Relaxed crystal structures

Sr2Ru2O7 (Fd-3m), relaxed in r2SCAN:
{"group": "Fd-3m", "origin": 2, "cell": {"a": 10.439}, "sites": [["Sr", "16c", 0, 0, 0], ["Ru", "16d", 0.5, 0.5, 0.5], ["O", "8a", 0.125, 0.125, 0.125], ["O", "48f", 0.4354, 0.125, 0.125]]}

La2TiRuO6 (P21/c), relaxed in r2SCAN:
{"group": "P2_1/n", "cell": {"a": 5.555, "b": 5.648, "c": 7.889, "beta": 90.08}, "sites": [["La", "4e", 0.5082, 0.5448, 0.2493], ["Ti", "2c", 0, 0.5, 0], ["Ru", "2b", 0.5, 0, 0], ["O", "4e", 0.1976, 0.2175, 0.9568], ["O", "4e", 0.2839, 0.6995, 0.9595], ["O", "4e", 0.4201, 0.981, 0.259]]}

La2HfRuO6 (P21/c), relaxed in r2SCAN:
{"group": "P2_1/n", "cell": {"a": 5.64, "b": 5.85, "c": 8.042, "beta": 91.31}, "sites": [["La", "4e", 0.5152, 0.5544, 0.2487], ["Hf", "2c", 0, 0.5, 0], ["Ru", "2b", 0.5, 0, 0], ["O", "4e", 0.1963, 0.2109, 0.9481], ["O", "4e", 0.2961, 0.6972, 0.9532], ["O", "4e", 0.4004, 0.9673, 0.2529]]}

SrLa3Hf2Ru2O12 (P1), relaxed in r2SCAN:
{"group": "P1", "cell": {"a": 5.668, "b": 5.779, "c": 8.028, "alpha": 90.27, "beta": 90.47, "gamma": 90.5}, "sites": [["Sr", "1a", 0.5115, 0.5389, 0.2507], ["La", "1a", 0.4868, 0.4524, 0.747], ["La", "1a", 0.9882, 0.0469, 0.2559], ["La", "1a", 0.0083, 0.9503, 0.7479], ["Hf", "1a", -0.001, 0.5001, 0.0045], ["Hf", "1a", 0.5, -0.0041, 0.4964], ["Ru", "1a", 0.501, 0, -0.0017], ["Ru", "1a", -0.0019, 0.4969, 0.5028], ["O", "1a", 0.2071, 0.2153, 0.9471], ["O", "1a", 0.8031, 0.7951, 0.0448], ["O", "1a", 0.2958, 0.7096, 0.5501], ["O", "1a", 0.7038, 0.2838, 0.4615], ["O", "1a", 0.2913, 0.7097, 0.9495], ["O", "1a", 0.7118, 0.2838, 0.0393], ["O", "1a", 0.206, 0.1967, 0.545], ["O", "1a", 0.7971, 0.8, 0.4612], ["O", "1a", 0.4126, 0.9802, 0.2471], ["O", "1a", 0.5855, 0.0207, 0.7505], ["O", "1a", 0.077, 0.4716, 0.2498], ["O", "1a", 0.9059, 0.5259, 0.7549]]}

La2RuVO6 (P21/c), relaxed in r2SCAN:
{"group": "P2_1/n", "cell": {"a": 5.53, "b": 5.721, "c": 7.715, "beta": 90.39}, "sites": [["La", "4e", 0.5116, 0.5506, 0.2504], ["V", "2c", 0, 0.5, 0], ["Ru", "2b", 0.5, 0, 0], ["O", "4e", 0.1923, 0.2103, 0.9618], ["O", "4e", 0.2935, 0.6945, 0.9609], ["O", "4e", 0.4308, 0.9873, 0.2612]]}

La2AlRuO6 (P21/c), relaxed in r2SCAN:
{"group": "P2_1/c", "cell": {"a": 7.856, "b": 5.497, "c": 5.434, "beta": 91.78}, "sites": [["La", "4e", 0.2408, 0.5009, 0.5251], ["Al", "2c", 0, 0, 0.5], ["Ru", "2d", 0.5, 0, 0.5], ["O", "4e", 0.9713, 0.2456, 0.2439], ["O", "4e", 0.5457, 0.2012, 0.2023], ["O", "4e", 0.2372, 0.4366, 1.001]]}

La2CrRuO6 (P21/c), relaxed in r2SCAN:
{"group": "P2_1/n", "cell": {"a": 5.505, "b": 5.679, "c": 7.801, "beta": 89.58}, "sites": [["La", "4e", 0.511, 0.5445, 0.252], ["Cr", "2c", 0, 0.5, 0], ["Ru", "2b", 0.5, 0, 0], ["O", "4e", 0.1991, 0.216, 0.9547], ["O", "4e", 0.2928, 0.7021, 0.9627], ["O", "4e", 0.4218, 0.9836, 0.2542]]}

La4CrHfRu2O12 (P21/c), relaxed in r2SCAN:
{"group": "P2_1/c", "cell": {"a": 9.738, "b": 5.752, "c": 9.669, "beta": 109.66}, "sites": [["La", "4e", 0.1199, 0.5541, 0.3792], ["La", "4e", 0.6447, 0.549, 0.8842], ["Cr", "2c", 0, 0.5, 0], ["Hf", "2b", 0.5, 0.5, 0.5], ["Ru", "4e", 0.2458, 0.0022, 0.2515], ["O", "4e", 0.1196, 0.2139, 0.0723], ["O", "4e", 0.6272, 0.2116, 0.5771], ["O", "4e", 0.1654, 0.7, 0.1257], ["O", "4e", 0.672, 0.7039, 0.6242], ["O", "4e", 0.0779, 0.978, 0.3369], ["O", "4e", 0.5798, 0.976, 0.8278]]}

La4CrTiRu2O12 (P21/c), relaxed in r2SCAN:
{"group": "P2_1/c", "cell": {"a": 9.613, "b": 5.646, "c": 9.613, "beta": 109.5}, "sites": [["La", "4e", 0.125, 0.5465, 0.379], ["La", "4e", 0.6348, 0.5443, 0.881], ["Cr", "2c", 0, 0.5, 0], ["Ti", "2b", 0.5, 0.5, 0.5], ["Ru", "4e", 0.2511, 0.0008, 0.252], ["O", "4e", 0.1222, 0.2143, 0.0762], ["O", "4e", 0.6203, 0.2204, 0.5788], ["O", "4e", 0.1653, 0.7019, 0.1248], ["O", "4e", 0.6618, 0.7032, 0.622], ["O", "4e", 0.0814, 0.9829, 0.3376], ["O", "4e", 0.5823, 0.9842, 0.8386]]}

CaNd3Ru4O12 (Pm), relaxed in r2SCAN:
{"group": "Pm", "cell": {"a": 5.842, "b": 7.703, "c": 5.326, "beta": 89.93}, "sites": [["Ca", "1a", 0.0726, 0, 0.9765], ["Nd", "1a", 0.575, 0, 0.5273], ["Nd", "1b", 0.9284, 0.5, 0.0253], ["Nd", "1b", 0.4268, 0.5, 0.4748], ["Ru", "2c", 0.0015, 0.2464, 0.5005], ["Ru", "2c", 0.4992, 0.247, -0.0011], ["O", "1a", 0.468, 0, 0.0977], ["O", "1a", 0.9761, 0, 0.398], ["O", "1b", 0.528, 0.5, 0.904], ["O", "1b", 0.0254, 0.5, 0.5972], ["O", "2c", 0.3063, 0.2043, 0.6825], ["O", "2c", 0.8066, 0.1993, 0.8151], ["O", "2c", 0.6975, 0.2976, 0.3141], ["O", "2c", 0.1998, 0.3019, 0.1888]]}

NdRuO3 (Pnma), relaxed in r2SCAN:
{"group": "Pnma", "cell": {"a": 6.012, "b": 7.69, "c": 5.286}, "sites": [["Nd", "4c", 0.076, 0.25, 0.9702], ["Ru", "4b", 0, 0, 0.5], ["O", "4c", 0.4556, 0.25, 0.1072], ["O", "8d", 0.3064, 0.0493, 0.6848]]}

Nd7ThRu8O24 (Pm), relaxed in r2SCAN:
{"group": "Pm", "cell": {"a": 7.985, "b": 7.732, "c": 7.992, "beta": 97.44}, "sites": [["Th", "1a", 0.5218, 0, 0.444], ["Nd", "1a", 0.0246, 0, 0.9474], ["Nd", "1a", 0.5559, 0, 0.9743], ["Nd", "1a", 0.0511, 0, 0.4772], ["Nd", "1b", 0.4763, 0.5, 0.5554], ["Nd", "1b", 0.9764, 0.5, 0.0527], ["Nd", "1b", 0.4457, 0.5, 0.0233], ["Nd", "1b", 0.9469, 0.5, 0.5233], ["Ru", "2c", 0.25, 0.2498, 0.2497], ["Ru", "2c", 0.7498, 0.2514, 0.7501], ["Ru", "2c", 0.2498, 0.2497, 0.7516], ["Ru", "2c", 0.7507, 0.2513, 0.2486], ["O", "1a", 0.2835, 0, 0.8267], ["O", "1a", 0.7798, 0, 0.3265], ["O", "1a", 0.6729, 0, 0.7114], ["O", "1a", 0.1736, 0, 0.219], ["O", "1b", 0.7173, 0.5, 0.1721], ["O", "1b", 0.2174, 0.5, 0.6749], ["O", "1b", 0.3269, 0.5, 0.2838], ["O", "1b", 0.8254, 0.5, 0.782], ["O", "2c", 0.4933, 0.1954, 0.1897], ["O", "2c", 0.9932, 0.2006, 0.6886], ["O", "2c", 0.8123, 0.1999, 0.0059], ["O", "2c", 0.3125, 0.196, 0.5083], ["O", "2c", 0.5063, 0.2995, 0.8126], ["O", "2c", 0.0072, 0.3001, 0.312], ["O", "2c", 0.1888, 0.3005, 0.9943], ["O", "2c", 0.6846, 0.2971, 0.492]]}

Nd7ThRu8O24 (Pm), relaxed in r2SCAN:
{"group": "Pm", "cell": {"a": 6.041, "b": 15.382, "c": 5.267, "beta": 90.08}, "sites": [["Th", "1a", 0.079, 0, 0.9666], ["Nd", "1a", 0.5791, 0, 0.5302], ["Nd", "2c", 0.922, 0.2513, 0.031], ["Nd", "2c", 0.4225, 0.2503, 0.468], ["Nd", "1b", 0.0777, 0.5, 0.9688], ["Nd", "1b", 0.5777, 0.5, 0.5303], ["Ru", "2c", -0.0003, 0.1255, 0.4988], ["Ru", "2c", 0.5006, 0.1256, 0.0016], ["Ru", "2c", 0.0007, 0.375, 0.4999], ["Ru", "2c", 0.5004, 0.3751, -0.0011], ["O", "1a", 0.4514, 0, 0.1095], ["O", "1a", 0.9568, 0, 0.3845], ["O", "2c", 0.5464, 0.2505, 0.8897], ["O", "2c", 0.0456, 0.2505, 0.6092], ["O", "1b", 0.4553, 0.5, 0.1071], ["O", "1b", 0.9553, 0.5, 0.392], ["O", "2c", 0.3037, 0.0981, 0.6817], ["O", "2c", 0.8065, 0.0981, 0.8223], ["O", "2c", 0.6936, 0.1496, 0.3214], ["O", "2c", 0.1909, 0.1484, 0.1755], ["O", "2c", 0.3072, 0.3998, 0.6825], ["O", "2c", 0.8072, 0.3998, 0.8162], ["O", "2c", 0.6934, 0.3504, 0.3164], ["O", "2c", 0.1942, 0.3504, 0.183]]}

Nd7ThRu8O24 (Pmm2), relaxed in r2SCAN:
{"group": "Pmm2", "cell": {"a": 7.445, "b": 6.665, "c": 9.666}, "sites": [["Th", "1a", 0, 0, 0.2468], ["Nd", "1b", 0, 0.5, 0.246], ["Nd", "2g", 0, 0.2503, 0.7412], ["Nd", "1c", 0.5, 0, 0.7531], ["Nd", "1d", 0.5, 0.5, 0.7548], ["Nd", "2h", 0.5, 0.251, 0.2565], ["Ru", "2e", 0.2494, 0, 0], ["Ru", "2f", 0.249, 0.5, -0.0004], ["Ru", "4i", 0.2521, 0.2506, 0.4995], ["O", "1a", 0, 0, 0.9202], ["O", "1b", 0, 0.5, 0.9203], ["O", "2g", 0, 0.246, 0.4165], ["O", "1c", 0.5, 0, 0.0788], ["O", "1d", 0.5, 0.5, 0.0784], ["O", "2h", 0.5, 0.251, 0.5816], ["O", "4i", 0.1983, 0.2493, 0.1299], ["O", "4i", 0.2981, 0.2494, 0.8719], ["O", "2e", 0.2016, 0, 0.6284], ["O", "2f", 0.2019, 0.5, 0.6303], ["O", "2e", 0.2976, 0, 0.366], ["O", "2f", 0.2991, 0.5, 0.3697]]}
